Relaxed structures from a DFT study of these cases:
- tetrakis(dimethylamido)hafnium adsorbed on a full inhibitor layer of hexamethyldisilazane (bound by SiMe3(NHSiMe3) → Si2C6H18N* + ½ H2; 2.0 per nm²) on bare W(110)
- the reaction [C6H17NSi2]H* + Hf(NMe2)4 → [C6H17NSi2]Hf(NMe2)3* + HNMe2 (Hf(NMe2)4 = tetrakis(dimethylamido)hafnium) at a full inhibitor layer of hexamethyldisilazane (bound by SiMe3(NHSiMe3) → Si2C6H18N* + ½ H2; 2.0 per nm²) on bare W(110)
- the reaction Hf(NMe2)4 → C8H23HfN4* + H* (by C-H scission; Hf(NMe2)4 = tetrakis(dimethylamido)hafnium) at a full inhibitor layer of hexamethyldisilazane (bound by SiMe3(NHSiMe3) → Si2C6H18N* + ½ H2; 2.0 per nm²) on bare W(110)
- the reaction Hf(NMe2)4 → Hf(NMe2)3* + NMe2* (Hf(NMe2)4 = tetrakis(dimethylamido)hafnium) at a full inhibitor layer of hexamethyldisilazane (bound by SiMe3(NHSiMe3) → Si2C6H18N* + ½ H2; 2.0 per nm²) on bare W(110)
- the reaction Hf(NMe2)4 → C8H23HfN4* + H* (by C-H scission; Hf(NMe2)4 = tetrakis(dimethylamido)hafnium) at a full inhibitor layer of hexamethyldisilazane (bound by SiMe3(NHSiMe3) → Si2C6H18N* + ½ H2; 2.0 per nm²), less one molecule per cell, on bare W(110)

They can include metastable forms and reference structures, such as a clean host or a free molecule. Learned potentials proposed many of the starting structures, and made any amorphous part.

A slab (C18H54N3Si6W84), relaxed in r2SCAN+rVV10 with the first 42 atoms held:
165
Lattice="12.9382 0 0 -5.9863 11.47 0 0 0 27.5" pbc="T T F"
W 3.862 0.273 6
W 11.586 0.819 6
W 6.373 1.365 6
W 1.159 1.912 6
W 8.883 2.458 6
W 3.669 3.004 6
W -1.545 3.55 6
W 6.179 4.096 6
W 0.965 4.643 6
W 8.69 5.189 6
W 3.476 5.735 6
W -1.738 6.281 6
W 5.986 6.827 6
W 0.772 7.374 6
W 8.497 7.92 6
W 3.283 8.466 6
W -1.931 9.012 6
W 5.793 9.558 6
W 0.579 10.104 6
W -4.635 10.651 6
W 3.09 11.197 6
W 0 0 8.235
W 7.724 0.546 8.235
W 2.51 1.092 8.235
W 10.235 1.639 8.235
W 5.021 2.185 8.235
W -0.193 2.731 8.235
W 7.531 3.277 8.235
W 2.317 3.823 8.235
W 10.042 4.37 8.235
W 4.828 4.916 8.235
W -0.386 5.462 8.235
W 7.338 6.008 8.235
W 2.124 6.554 8.235
W -3.09 7.101 8.235
W 4.635 7.647 8.235
W -0.579 8.193 8.235
W 7.145 8.739 8.235
W 1.931 9.285 8.235
W -3.283 9.832 8.235
W 4.441 10.378 8.235
W -0.772 10.924 8.235
W 8.88 2.442 10.444
W 3.456 5.734 10.447
W 0.775 7.371 10.441
W -4.635 10.648 10.441
W 3.869 0.283 10.486
W 11.59 0.804 10.489
W 6.392 1.367 10.466
W 1.175 1.918 10.486
W 3.663 3.006 10.492
W -1.558 3.539 10.476
W 6.177 4.084 10.457
W 0.957 4.639 10.462
W 8.695 5.191 10.498
W -1.739 6.282 10.49
W 5.988 6.826 10.475
W 8.496 7.914 10.487
W 3.296 8.486 10.476
W -1.942 9.002 10.473
W 5.801 9.553 10.482
W 0.583 10.114 10.478
W 3.105 11.21 10.502
W -0.162 2.786 12.635
W 7.56 3.259 12.62
W 4.835 4.928 12.591
W -0.389 5.484 12.621
W 2.11 6.57 12.561
W 4.658 7.627 12.643
W -0.584 8.201 12.624
W 7.168 8.729 12.637
W 1.918 9.273 12.601
W -3.276 9.798 12.619
W -0.793 10.967 12.621
W 6.955 11.447 12.604
W 7.692 0.527 12.734
W 2.532 1.122 12.708
W 10.219 1.62 12.739
W 5.004 2.216 12.733
W 10.068 4.36 12.655
W 7.368 6.019 12.653
W 2.294 3.852 12.767
W -3.132 7.049 12.801
W 4.406 10.294 12.79
C 11.983 1.348 14.069
C 6.047 3.759 14.077
C -1.711 9.641 14.281
H -0.427 2.362 14.449
H 5.57 4.8 14.392
H 1.828 0.28 14.454
H 6.681 0.334 14.529
H -0.918 8.814 14.526
H -1.212 10.539 14.745
H -2.078 4.587 14.759
Si 9.387 0.572 14.93
Si 3.633 2.269 14.916
H 3.441 4.592 15.015
H -1.825 6.945 15.048
H 5.456 7.742 15.019
H 12.006 0.874 15.056
H 6.406 3.484 15.073
N 2.734 3.854 15.095
N 4.248 10.425 15.089
C 2.301 0.947 15.243
H 9.363 3.704 15.192
H 3.826 7.054 15.16
N -2.81 7.196 15.205
H 5.248 10.63 15.192
C 7.521 0.363 15.285
H -0.157 5.396 15.3
H 7.155 6.15 15.399
H 1.148 6.572 15.422
H 7.605 8.65 15.39
C 10.149 4.352 15.588
Si -2.876 8.917 15.606
C 4.615 7.579 15.716
H 1.442 1.371 15.755
H 2.787 0.215 15.892
H 7.261 1.24 15.882
H -4.966 10.304 15.894
H 1.356 10.935 15.869
C 0.626 5.781 15.966
H 1.545 8.82 15.995
C -4.675 9.263 16.014
H 10.743 3.767 16.291
Si 9.48 5.934 16.279
C 7.624 5.97 16.372
Si 3.982 9.198 16.355
H -0.052 2.621 16.545
Si 1.738 4.378 16.475
H 4.99 6.906 16.489
H 5.144 1.135 16.551
C 9.766 1.329 16.641
C 4.578 2.069 16.56
H 7.265 5.005 16.745
H 10.824 1.51 16.84
H 9.218 2.255 16.809
H 5.274 2.885 16.765
H 0.146 6.23 16.842
C 2.201 8.962 16.861
H 7.272 6.743 17.058
H -0.9 8.892 17.127
H 8.107 8.986 17.065
C 0.654 3.065 17.248
C -1.913 9.302 17.183
H -1.812 10.386 17.299
H 9.402 0.606 17.378
H 3.863 2.016 17.388
H 2.164 8.038 17.447
H 3.478 5.845 17.496
H 1.806 9.764 17.486
H 6.005 9.964 17.588
H 1.213 2.266 17.737
C 2.873 5 17.83
C 4.984 9.686 17.861
H 0.064 3.572 18.02
C -2.84 6.128 18.039
H -1.759 6.268 18.104
H -2.387 8.921 18.088
H 3.551 4.225 18.195
H 4.55 10.521 18.413
H 5.05 8.833 18.544
H 9.853 5.209 18.581
H -3.32 6.953 18.568
H 2.271 5.343 18.678

A slab (C18H54N3Si6W84), relaxed in r2SCAN+rVV10 with the first 42 atoms held:
165
Lattice="12.9382 0 0 -5.9863 11.47 0 0 0 27.5" pbc="T T F"
W 3.862 0.273 6
W 11.586 0.819 6
W 6.373 1.365 6
W 1.159 1.912 6
W 8.883 2.458 6
W 3.669 3.004 6
W -1.545 3.55 6
W 6.179 4.096 6
W 0.965 4.643 6
W 8.69 5.189 6
W 3.476 5.735 6
W -1.738 6.281 6
W 5.986 6.827 6
W 0.772 7.374 6
W 8.497 7.92 6
W 3.283 8.466 6
W -1.931 9.012 6
W 5.793 9.558 6
W 0.579 10.104 6
W -4.635 10.651 6
W 3.09 11.197 6
W 0 0 8.235
W 7.724 0.546 8.235
W 2.51 1.092 8.235
W 10.235 1.639 8.235
W 5.021 2.185 8.235
W -0.193 2.731 8.235
W 7.531 3.277 8.235
W 2.317 3.823 8.235
W 10.042 4.37 8.235
W 4.828 4.916 8.235
W -0.386 5.462 8.235
W 7.338 6.008 8.235
W 2.124 6.554 8.235
W -3.09 7.101 8.235
W 4.635 7.647 8.235
W -0.579 8.193 8.235
W 7.145 8.739 8.235
W 1.931 9.285 8.235
W -3.283 9.832 8.235
W 4.441 10.378 8.235
W -0.772 10.924 8.235
W -4.643 10.635 10.434
W 3.858 0.267 10.484
W 11.584 0.805 10.488
W 6.375 1.348 10.468
W 1.167 1.912 10.473
W 8.861 2.455 10.466
W 3.669 3.012 10.475
W -1.554 3.537 10.471
W 6.179 4.093 10.473
W 0.956 4.641 10.463
W 8.693 5.189 10.466
W 3.465 5.731 10.47
W -1.733 6.281 10.473
W 5.982 6.832 10.467
W 0.778 7.367 10.458
W 8.496 7.924 10.474
W 3.288 8.488 10.484
W -1.932 9.009 10.479
W 5.791 9.564 10.476
W 0.579 10.104 10.487
W 3.095 11.214 10.513
W 2.518 1.071 12.602
W -0.123 2.779 12.648
W 7.549 3.292 12.597
W 10.048 4.38 12.629
W 4.862 4.961 12.637
W -0.386 5.464 12.639
W 7.336 5.999 12.645
W 2.112 6.563 12.6
W -3.122 7.049 12.629
W 4.639 7.638 12.634
W 7.157 8.727 12.626
W 1.912 9.289 12.62
W -5.947 11.446 12.623
W 7.692 0.551 12.74
W 10.245 1.65 12.723
W 4.992 2.183 12.659
W 2.376 3.812 12.709
W -0.624 8.174 12.654
W -3.297 9.801 12.67
W -0.806 10.957 12.661
W 4.409 10.321 12.804
C 12.024 1.355 14.072
C 4.041 3.699 14.339
C -1.768 9.593 14.359
H -0.446 2.353 14.494
H 4.722 2.776 14.568
H 4.758 4.566 14.609
H -1.13 8.678 14.635
H 6.783 0.283 14.721
H -1.117 10.475 14.688
Si 9.451 0.699 14.943
H 12.087 0.807 15.014
H 1.429 9.274 14.975
H 4.418 7.089 15.089
N 4.236 10.504 15.07
H 1.611 5.089 15.283
H 5.221 10.626 15.318
H -4.61 11.188 15.332
C 7.609 0.55 15.425
H -3.282 7.18 15.447
H 3.226 1.175 15.601
H 7.616 9.599 15.599
H -0.903 4.306 15.723
H 1.75 7.714 15.741
H 7.333 1.526 15.831
H 1.573 1.762 15.795
H 5.789 7.907 15.854
C 1.871 8.792 15.865
Si -2.895 9.431 15.94
Si 3.191 3.596 16.041
C 4.723 7.697 15.958
C -4.564 10.302 15.958
C 2.586 1.841 16.194
N 1.966 4.79 16.195
H -1.138 5.981 16.223
Si 3.667 9.213 16.165
H 1.537 11.269 16.214
H 9.722 2.746 16.273
N -3.137 7.759 16.274
H 7.438 5.682 16.361
C 9.998 1.705 16.455
H 8.98 4.855 16.497
H 11.071 1.682 16.649
C -0.901 4.978 16.588
H 1.244 9.11 16.703
H 4.58 7.049 16.83
H -4.8 10.583 16.991
C 8.257 5.458 17.052
H -1.518 11.158 17.111
H 2.581 1.474 17.222
H -1.714 4.663 17.246
H 5.061 4.805 17.163
H 5.266 3.056 17.289
C 4.529 3.865 17.322
C -1.847 10.138 17.325
H 9.475 1.372 17.356
Si 0.754 4.886 17.443
H -0.961 9.516 17.474
Si 9.029 7.045 17.664
H 6.905 8.399 17.714
H 7.855 4.85 17.867
C 3.877 9.844 17.913
H 0.477 2.466 18.003
H 0.891 7.302 18.04
H 4.9 10.177 18.107
H 3.207 10.677 18.133
H 4.109 3.885 18.332
H -2.401 10.162 18.268
C 7.69 8.126 18.419
C 0.787 3.365 18.54
C 1.076 6.359 18.555
H 3.651 9.043 18.623
H -1.848 6.161 18.786
H 8.097 9.046 18.845
H 2.12 6.355 18.883
H 1.767 3.171 18.983
C -2.692 6.789 19.063
H 7.221 7.575 19.24
H 0.085 3.516 19.364
H 0.447 6.34 19.448
H -2.29 7.753 19.389
H -3.189 6.336 19.925

A slab (C26H78HfN7Si6W84), relaxed in r2SCAN+rVV10 with the first 42 atoms held:
202
Lattice="12.9382 0 0 -5.9863 11.47 0 0 0 32.5" pbc="T T F"
W 3.862 0.273 6
W 11.586 0.819 6
W 6.373 1.365 6
W 1.159 1.912 6
W 8.883 2.458 6
W 3.669 3.004 6
W -1.545 3.55 6
W 6.179 4.096 6
W 0.965 4.643 6
W 8.69 5.189 6
W 3.476 5.735 6
W -1.738 6.281 6
W 5.986 6.827 6
W 0.772 7.374 6
W 8.497 7.92 6
W 3.283 8.466 6
W -1.931 9.012 6
W 5.793 9.558 6
W 0.579 10.104 6
W -4.635 10.651 6
W 3.09 11.197 6
W 0 0 8.235
W 7.724 0.546 8.235
W 2.51 1.092 8.235
W 10.235 1.639 8.235
W 5.021 2.185 8.235
W -0.193 2.731 8.235
W 7.531 3.277 8.235
W 2.317 3.823 8.235
W 10.042 4.37 8.235
W 4.828 4.916 8.235
W -0.386 5.462 8.235
W 7.338 6.008 8.235
W 2.124 6.554 8.235
W -3.09 7.101 8.235
W 4.635 7.647 8.235
W -0.579 8.193 8.235
W 7.145 8.739 8.235
W 1.931 9.285 8.235
W -3.283 9.832 8.235
W 4.441 10.378 8.235
W -0.772 10.924 8.235
W 0.774 7.362 10.444
W 3.854 0.274 10.487
W 11.585 0.805 10.484
W 6.37 1.347 10.467
W 1.171 1.913 10.478
W 8.86 2.453 10.464
W 3.667 3.013 10.484
W -1.554 3.546 10.471
W 6.172 4.088 10.477
W 0.959 4.641 10.467
W 8.694 5.192 10.459
W 3.469 5.727 10.468
W -1.733 6.285 10.468
W 5.981 6.826 10.477
W 8.501 7.93 10.48
W 3.296 8.483 10.475
W -1.938 9.016 10.478
W 5.798 9.559 10.483
W 0.582 10.102 10.473
W -4.638 10.639 10.453
W 3.1 11.21 10.507
W 2.54 1.125 12.634
W -0.157 2.787 12.615
W 7.561 3.272 12.591
W 10.037 4.402 12.629
W 7.37 6.017 12.638
W 2.129 6.575 12.554
W -3.13 7.07 12.64
W 4.665 7.604 12.637
W -0.63 8.191 12.619
W 7.168 8.734 12.648
W 1.922 9.272 12.602
W -0.774 10.972 12.642
W -5.955 11.442 12.623
W 7.697 0.515 12.717
W 10.247 1.61 12.738
W 5.007 2.203 12.699
W 2.275 3.86 12.734
W 4.891 4.9 12.658
W -0.42 5.48 12.681
W -3.265 9.808 12.704
W 4.417 10.3 12.794
H 9.286 3.084 13.76
C 12.045 1.373 14.074
C -1.621 9.599 14.36
H -0.455 2.399 14.468
H -0.963 8.654 14.544
H -0.854 10.458 14.55
C 5.146 3.348 14.606
H 6.869 0.325 14.721
H 5.124 4.5 14.672
H 0.278 6.289 14.732
H 3.076 0.68 14.911
H 2.992 5.115 14.94
Si 9.539 0.675 14.955
H 12.135 0.839 15.024
H -0.833 4.875 14.992
H 1.53 9.392 14.992
H 1.64 1.703 15.143
H 6.086 3.159 15.144
N 4.283 10.476 15.084
N 2.48 4.248 15.157
H 4.763 7.171 15.308
H 5.285 10.568 15.271
C 7.7 0.572 15.431
H 7.432 4.931 15.35
C -0.147 5.587 15.487
H 1.889 7.733 15.463
C 2.619 1.449 15.559
Si 3.643 3.007 15.664
H 9.835 5.376 15.703
H -4.629 10.474 15.661
H 7.449 1.561 15.824
C 1.942 8.767 15.804
H 7.542 6.55 16.041
H -0.736 6.225 16.146
H 5.919 8.205 16.136
H -4.567 8.771 16.088
H 10.339 2.658 16.236
C 4.893 7.828 16.18
Si 3.696 9.253 16.221
Si -2.292 9.661 16.162
H 1.583 11.31 16.233
H 4.804 0.433 16.285
Si 1.222 4.68 16.338
C 7.392 5.496 16.297
C -4.154 9.756 16.331
H 2.451 0.967 16.524
C 10.148 1.616 16.505
H -0.01 2.515 16.557
H 1.247 8.881 16.64
C 9.658 5.078 16.738
H 6.397 5.38 16.734
H -2.243 7.419 16.826
H 11.072 1.201 16.913
C -1.35 11.071 16.967
H 4.804 7.207 17.078
N -1.782 8.285 17.105
C 0.509 3.199 17.228
N 8.426 5.029 17.22
H 2.914 6.278 17.234
H -0.364 10.694 17.241
H 9.402 1.604 17.305
H -2.458 4.739 17.356
H -4.408 9.991 17.372
C 4.188 3.265 17.451
H 4.525 4.293 17.617
C 2.015 5.8 17.625
H 5.041 2.612 17.652
H 1.249 2.629 17.791
H -0.231 3.574 17.943
H 1.329 6.593 17.925
H -1.829 11.459 17.87
H 7.269 1.477 18.022
C 3.768 9.972 17.954
H 3.069 10.798 18.1
H 3.424 3.04 18.201
H 4.771 10.341 18.188
H 2.299 5.243 18.521
H -0.64 5.865 18.557
H 6.183 7.987 18.613
H 1.142 8.609 18.696
H 3.52 9.198 18.688
H 7.799 7.32 18.83
Si -1.348 8.233 18.791
H 5.932 1.015 19.076
C 6.93 1.475 19.058
H 0.314 10.106 19.127
Hf 7.605 4.649 19.163
C 0.294 9.022 19.241
H -2.218 5.974 19.347
C -1.23 6.435 19.275
C 6.808 7.405 19.301
H 4.232 6.688 19.488
H 7.6 0.819 19.638
N 6.901 2.81 19.593
N 6.252 6.088 19.566
H -2.686 10.149 19.673
H -3.615 8.654 19.754
H 9.835 3.011 19.891
C -2.619 9.079 19.886
C 4.93 6.146 20.142
H -0.742 6.337 20.248
H 6.934 7.992 20.223
H 4.532 5.14 20.286
H 0.463 8.809 20.303
N 9.06 4.86 20.552
C 9.961 3.731 20.709
H -1.927 4.054 20.697
C 6.372 2.833 20.948
H -2.349 8.973 20.941
H 5.315 2.529 20.975
H 4.932 6.661 21.114
H 6.427 3.843 21.379
H 8.499 6.647 21.493
H 6.935 2.167 21.618
C 9.196 5.817 21.625
H 9.783 3.195 21.653
H -2.727 6.235 21.668
H 8.992 5.355 22.603

A slab (C26H78HfN7Si6W84), relaxed in r2SCAN+rVV10 with the first 42 atoms held:
202
Lattice="12.9382 0 0 -5.9863 11.47 0 0 0 32.5" pbc="T T F"
W 3.862 0.273 6
W 11.586 0.819 6
W 6.373 1.365 6
W 1.159 1.912 6
W 8.883 2.458 6
W 3.669 3.004 6
W -1.545 3.55 6
W 6.179 4.096 6
W 0.965 4.643 6
W 8.69 5.189 6
W 3.476 5.735 6
W -1.738 6.281 6
W 5.986 6.827 6
W 0.772 7.374 6
W 8.497 7.92 6
W 3.283 8.466 6
W -1.931 9.012 6
W 5.793 9.558 6
W 0.579 10.104 6
W -4.635 10.651 6
W 3.09 11.197 6
W 0 0 8.235
W 7.724 0.546 8.235
W 2.51 1.092 8.235
W 10.235 1.639 8.235
W 5.021 2.185 8.235
W -0.193 2.731 8.235
W 7.531 3.277 8.235
W 2.317 3.823 8.235
W 10.042 4.37 8.235
W 4.828 4.916 8.235
W -0.386 5.462 8.235
W 7.338 6.008 8.235
W 2.124 6.554 8.235
W -3.09 7.101 8.235
W 4.635 7.647 8.235
W -0.579 8.193 8.235
W 7.145 8.739 8.235
W 1.931 9.285 8.235
W -3.283 9.832 8.235
W 4.441 10.378 8.235
W -0.772 10.924 8.235
W 0.955 4.645 10.449
W -4.641 10.631 10.445
W 3.855 0.263 10.481
W 11.582 0.804 10.49
W 6.376 1.348 10.462
W 1.162 1.91 10.467
W 8.865 2.458 10.468
W 3.669 3.009 10.468
W -1.556 3.536 10.476
W 6.176 4.091 10.48
W 8.691 5.198 10.463
W 3.471 5.73 10.47
W -1.738 6.282 10.473
W 5.984 6.831 10.471
W 0.78 7.365 10.457
W 8.499 7.929 10.481
W 3.29 8.487 10.48
W -1.933 9.006 10.487
W 5.794 9.565 10.478
W 0.58 10.1 10.478
W 3.097 11.219 10.515
W 2.516 1.055 12.597
W -0.108 2.778 12.631
W 7.497 3.285 12.587
W 10.077 4.377 12.645
W -0.376 5.46 12.635
W 7.339 5.999 12.64
W 2.12 6.561 12.601
W -3.117 7.04 12.648
W 4.644 7.629 12.623
W 7.163 8.737 12.632
W 1.918 9.286 12.605
W -0.779 10.956 12.639
W -5.967 11.455 12.63
W 7.687 0.547 12.734
W 4.98 2.182 12.665
W 2.37 3.811 12.678
W 4.848 4.963 12.663
W -0.625 8.159 12.658
W -3.273 9.811 12.712
W 10.218 1.65 12.787
W 4.411 10.318 12.8
H 9.9 3.062 13.981
C 12.052 1.368 14.087
C 3.955 3.668 14.33
C -1.658 9.628 14.373
H -0.536 2.399 14.502
H 4.612 2.735 14.583
H -1.101 8.649 14.618
H -0.829 10.413 14.561
H 4.656 4.526 14.653
H 6.884 0.255 14.768
Si 9.531 0.652 14.992
H 12.17 0.795 15.011
H 1.477 9.268 14.959
N 4.279 10.445 15.087
H 8.156 4.119 15.242
H 1.442 5.222 15.24
H 4.81 7.194 15.192
H 2.284 1.262 15.341
H 5.279 10.525 15.291
C 7.705 0.478 15.492
H -4.776 10.791 15.482
H 1.808 7.674 15.642
H 4.403 0.826 15.806
C 1.892 8.744 15.838
H 7.43 1.428 15.949
H 0.923 2.219 15.893
Si 2.936 3.609 15.923
H 7.922 6.716 15.934
H 8.193 9.088 15.923
C 1.976 2.011 16.078
C 7.513 4.072 16.122
N 1.916 4.98 16.116
H -0.605 6.562 16.114
Si -2.462 9.993 16.08
H 6.823 3.245 16.236
C 4.765 7.701 16.165
Si 3.668 9.202 16.205
C -4.332 10.071 16.168
H 1.617 11.167 16.249
H 10.139 2.656 16.346
H -1.143 4.902 16.283
H 9.396 5.853 16.374
C 10.141 1.581 16.55
H 5.793 7.936 16.46
C 4.384 0.097 16.619
C 8.409 6.151 16.742
H 1.213 8.996 16.661
H 11.157 1.306 16.844
C -0.722 5.749 16.837
H -0.565 11.31 16.845
H 4.349 6.97 16.867
H -1.949 7.852 16.966
H 2.066 1.566 17.071
H 4.793 4.653 17.141
N 7.585 4.981 17.068
H -4.614 10.324 17.197
H 4.89 2.884 17.274
C 4.21 3.739 17.292
N -1.961 8.818 17.262
H 9.483 1.397 17.405
H 3.948 0.567 17.5
Si 0.937 5.24 17.518
H -1.433 6.043 17.608
H 8.522 6.8 17.615
C 3.791 9.896 17.948
H 0.101 2.945 18.084
H 4.787 10.304 18.144
H 3.064 10.687 18.143
H 1.896 7.455 18.162
H 3.763 3.781 18.287
H 10.09 4.659 18.449
C 0.704 3.706 18.581
C 1.756 6.491 18.65
H 5.579 6.657 18.736
H 3.61 9.098 18.675
H 10.65 3.056 18.913
H 1.65 3.243 18.872
H 2.749 6.114 18.924
H 0.001 10.826 18.948
H 6.637 1.84 18.995
Si -1.785 9.081 18.966
H 0.695 9.211 19.095
Hf 7.276 4.639 19.213
H 6.41 8.147 19.175
H -3.157 11.186 19.177
H 4.895 1.752 19.281
C 10.195 3.977 19.298
C -0.133 9.847 19.413
H 0.192 3.99 19.505
H -4.125 9.748 19.485
H 1.202 6.652 19.578
H -2.865 6.936 19.642
C 6.049 7.189 19.578
C -3.14 10.196 19.637
C 5.847 2.08 19.721
H -1.104 6.775 19.654
N 8.91 3.715 19.919
C -1.929 7.452 19.877
N 5.839 3.493 20.04
H -2.042 4.436 20.007
N 7.12 6.397 20.159
H 5.253 7.404 20.306
H -0.051 9.981 20.496
H 6.031 1.463 20.613
H 9.411 1.786 20.617
H 3.791 3.588 20.555
H -3.002 10.338 20.713
C 9.029 2.747 20.99
C 4.783 3.831 20.966
H -1.921 7.635 20.955
H 8.149 8 21.072
H 4.802 4.898 21.197
C 7.72 7.019 21.315
H 8.062 2.577 21.463
H 8.518 6.388 21.708
H 9.73 3.098 21.761
H 4.884 3.276 21.911
H 6.978 7.174 22.111

A slab (C18H54N3Si6W84), relaxed in r2SCAN+rVV10 with the first 42 atoms held:
165
Lattice="12.9382 0 0 -5.9863 11.47 0 0 0 27.5" pbc="T T F"
W 3.862 0.273 6
W 11.586 0.819 6
W 6.373 1.365 6
W 1.159 1.912 6
W 8.883 2.458 6
W 3.669 3.004 6
W -1.545 3.55 6
W 6.179 4.096 6
W 0.965 4.643 6
W 8.69 5.189 6
W 3.476 5.735 6
W -1.738 6.281 6
W 5.986 6.827 6
W 0.772 7.374 6
W 8.497 7.92 6
W 3.283 8.466 6
W -1.931 9.012 6
W 5.793 9.558 6
W 0.579 10.104 6
W -4.635 10.651 6
W 3.09 11.197 6
W 0 0 8.235
W 7.724 0.546 8.235
W 2.51 1.092 8.235
W 10.235 1.639 8.235
W 5.021 2.185 8.235
W -0.193 2.731 8.235
W 7.531 3.277 8.235
W 2.317 3.823 8.235
W 10.042 4.37 8.235
W 4.828 4.916 8.235
W -0.386 5.462 8.235
W 7.338 6.008 8.235
W 2.124 6.554 8.235
W -3.09 7.101 8.235
W 4.635 7.647 8.235
W -0.579 8.193 8.235
W 7.145 8.739 8.235
W 1.931 9.285 8.235
W -3.283 9.832 8.235
W 4.441 10.378 8.235
W -0.772 10.924 8.235
W -4.641 10.633 10.441
W 3.855 0.266 10.483
W 11.583 0.804 10.487
W 6.376 1.35 10.464
W 1.166 1.91 10.471
W 8.86 2.455 10.463
W 3.669 3.012 10.474
W -1.553 3.537 10.468
W 6.177 4.094 10.475
W 0.955 4.642 10.46
W 8.694 5.189 10.466
W 3.467 5.731 10.472
W -1.734 6.282 10.474
W 5.982 6.832 10.469
W 0.779 7.365 10.455
W 8.499 7.925 10.48
W 3.289 8.489 10.482
W -1.934 9.008 10.484
W 5.793 9.564 10.477
W 0.58 10.104 10.482
W 3.096 11.213 10.513
W 2.513 1.068 12.607
W -0.129 2.779 12.637
W 7.547 3.294 12.598
W 10.044 4.379 12.622
W -0.385 5.463 12.639
W 7.332 6 12.642
W 2.118 6.562 12.601
W -3.123 7.051 12.642
W 4.64 7.638 12.626
W -0.624 8.169 12.649
W 7.155 8.73 12.635
W 1.915 9.286 12.613
W -0.793 10.96 12.648
W -5.953 11.445 12.625
W 7.69 0.553 12.741
W 10.24 1.647 12.716
W 4.991 2.187 12.654
W 2.37 3.814 12.697
W 4.855 4.961 12.652
W -3.286 9.803 12.692
W 4.407 10.317 12.815
C 12.011 1.357 14.066
C 4.019 3.674 14.338
C -1.705 9.597 14.356
H -0.495 2.374 14.479
H 4.692 2.746 14.57
H 4.712 4.539 14.65
H -1.096 8.652 14.611
H -0.956 10.441 14.597
H 6.777 0.303 14.688
Si 9.446 0.72 14.939
H 12.08 0.819 15.015
H 1.438 9.263 14.965
N 4.22 10.522 15.096
H 1.635 5.155 15.239
H 2.786 1.163 15.305
H 4.784 7.259 15.281
H 5.21 10.629 15.334
C 7.603 0.553 15.403
H -4.751 10.922 15.351
H 1.227 1.915 15.628
H -0.956 4.578 15.638
H 1.816 7.683 15.66
H 7.935 9.207 15.694
H 7.313 1.513 15.834
C 1.872 8.757 15.846
H -0.754 6.307 15.9
C 2.253 1.842 15.985
Si 3.064 3.522 15.976
C -4.468 10.107 16.014
Si -2.631 9.726 16.056
H 9.612 2.79 16.25
N 1.959 4.822 16.151
C 4.774 7.812 16.229
Si 3.628 9.275 16.236
H 1.518 11.248 16.166
H 4.556 0.422 16.353
C 9.969 1.771 16.431
C -0.834 5.344 16.414
H -2.701 7.418 16.482
H 5.807 8.091 16.457
H 11.046 1.826 16.585
H 1.19 8.992 16.671
H 2.246 1.376 16.972
H -1.743 5.349 17.014
H 4.43 7.108 16.995
N -2.439 8.268 16.97
H -4.78 10.349 17.036
C -1.642 11.025 16.981
H 5.016 2.743 17.309
H 4.922 4.511 17.294
H -0.684 10.584 17.27
H 9.505 1.408 17.352
C 4.33 3.594 17.353
Si 0.72 4.957 17.365
H 0.109 2.552 17.699
H -2.136 11.381 17.888
C 3.671 10.009 17.959
H 2.912 10.779 18.107
H 1.381 7.224 18.153
H 4.644 10.448 18.194
C 0.476 3.365 18.327
H 3.846 3.572 18.334
H 9.378 5.855 18.602
C 1.239 6.246 18.616
Si -2.608 8.159 18.705
H 3.48 9.217 18.69
H 1.388 3.023 18.822
H 7.896 8.7 18.898
H 2.2 5.946 19.046
H -0.269 3.538 19.11
H -1.877 5.802 19.138
H -0.189 8.642 19.095
C -2.807 6.368 19.206
H -4.066 10.147 19.172
C -4.119 9.07 19.349
H 0.529 6.356 19.439
C -1.129 8.901 19.584
H -1.191 9.989 19.64
H -3.141 6.327 20.246
H -4.195 8.927 20.431
H -1.081 8.526 20.61
